Relaxed crystal structures

Mn2Al3Si (C2), relaxed in r2SCAN:
{"group": "C2", "cell": {"a": 4.642, "b": 7.975, "c": 4.723, "beta": 114.05}, "sites": [["Mn", "2a", 0, 0, 0], ["Al", "2a", 0, 0.332, 0], ["Si", "2a", 0, 0.676, 0], ["Mn", "2b", 0, 0.7897, 0.5], ["Al", "2b", 0, 0.1229, 0.5], ["Al", "2b", 0, 0.4637, 0.5]]}

Mn2Al3Si (C2), no spin, relaxed in r2SCAN:
{"group": "C2", "cell": {"a": 4.561, "b": 7.744, "c": 4.779, "beta": 117.8}, "sites": [["Mn", "2a", 0, 0, 0], ["Al", "2a", 0, 0.3285, 0], ["Si", "2a", 0, 0.6758, 0], ["Mn", "2b", 0, 0.7506, 0.5], ["Al", "2b", 0, 0.0821, 0.5], ["Al", "2b", 0, 0.4256, 0.5]]}

Sc2MnAl3 (P63/mmc), relaxed in r2SCAN:
{"group": "P6_3/mmc", "cell": {"a": 5.385, "c": 8.475}, "sites": [["Sc", "4f", "1/3", "2/3", 0.0581], ["Mn", "2a", 0, 0, 0], ["Al", "6h", 0.8311, 0.6622, 0.25]]}

ScZrMnAl3 (P63mc), relaxed in r2SCAN:
{"group": "P6_3mc", "cell": {"a": 5.359, "c": 8.499}, "sites": [["Zr", "2b", "1/3", "2/3", 0.06], ["Sc", "2b", "1/3", "2/3", 0.4371], ["Mn", "2a", 0, 0, 0.0011], ["Al", "6c", 0.8316, 0.1684, 0.2496]]}

ZrTiMnAl3 (P63mc), relaxed in r2SCAN:
{"group": "P6_3mc", "cell": {"a": 5.231, "c": 8.398}, "sites": [["Zr", "2b", "1/3", "2/3", 0.062], ["Ti", "2b", "1/3", "2/3", 0.4428], ["Mn", "2a", 0, 0, 0.0028], ["Al", "6c", 0.8314, 0.1686, 0.252]]}

ScZrMnAl2Si (Cmc21), relaxed in r2SCAN:
{"group": "Cmc2_1", "cell": {"a": 5.289, "b": 9.067, "c": 8.381}, "sites": [["Zr", "4a", 0, 0.3308, 0.06], ["Sc", "4a", 0, 0.3336, 0.4399], ["Mn", "4a", 0, -0.0005, 0.0023], ["Si", "4a", 0, 0.8344, 0.2517], ["Al", "8b", 0.2528, 0.086, 0.2519]]}

ScNbMnAl3 (P63mc), relaxed in r2SCAN:
{"group": "P6_3mc", "cell": {"a": 5.236, "c": 8.388}, "sites": [["Nb", "2b", "1/3", "2/3", 0.06], ["Sc", "2b", "1/3", "2/3", 0.4403], ["Mn", "2a", 0, 0, 0.0065], ["Al", "6c", 0.8311, 0.1689, 0.2545]]}

ScZr3Mn2Al6 (P3m1), relaxed in r2SCAN:
{"group": "P3m1", "cell": {"a": 5.338, "c": 8.533}, "sites": [["Zr", "1b", "1/3", "2/3", 0.061], ["Sc", "1b", "1/3", "2/3", 0.4376], ["Zr", "1c", "2/3", "1/3", 0.5592], ["Zr", "1c", "2/3", "1/3", 0.9384], ["Mn", "1a", 0, 0, 0.0013], ["Mn", "1a", 0, 0, 0.4996], ["Al", "3d", 0.8312, 0.1688, 0.2482], ["Al", "3d", 0.1682, 0.8318, 0.7511]]}

Zr2MnAl3 (R-3m), relaxed in r2SCAN:
{"group": "R-3m", "cell": {"a": 5.316, "c": 12.876}, "sites": [["Zr", "6c", 0, 0, 0.3732], ["Mn", "3a", 0, 0, 0], ["Al", "9d", 0.5, 0, 0.5]]}

YZrMnAl3 (P63mc), relaxed in r2SCAN:
{"group": "P6_3mc", "cell": {"a": 5.473, "c": 8.705}, "sites": [["Zr", "2b", "1/3", "2/3", 0.06], ["Y", "2b", "1/3", "2/3", 0.4353], ["Mn", "2a", 0, 0, 0.0018], ["Al", "6c", 0.8319, 0.1681, 0.25]]}

ScZrMnAl3 (P-3m1), relaxed in r2SCAN:
{"group": "P-3m1", "cell": {"a": 5.357, "c": 8.512}, "sites": [["Zr", "2d", "1/3", "2/3", 0.061], ["Sc", "2d", "1/3", "2/3", 0.438], ["Mn", "1a", 0, 0, 0], ["Mn", "1b", 0, 0, 0.5], ["Al", "6i", 0.8317, 0.1683, 0.2472]]}

ScZrMnAl3 (R3m), relaxed in r2SCAN:
{"group": "R3m", "cell": {"a": 5.354, "c": 12.774}, "sites": [["Zr", "3a", 0, 0, 0.373], ["Sc", "3a", 0, 0, 0.6243], ["Mn", "3a", 0, 0, -0.0015], ["Al", "9b", 0.5008, 0.4992, 0.4989]]}
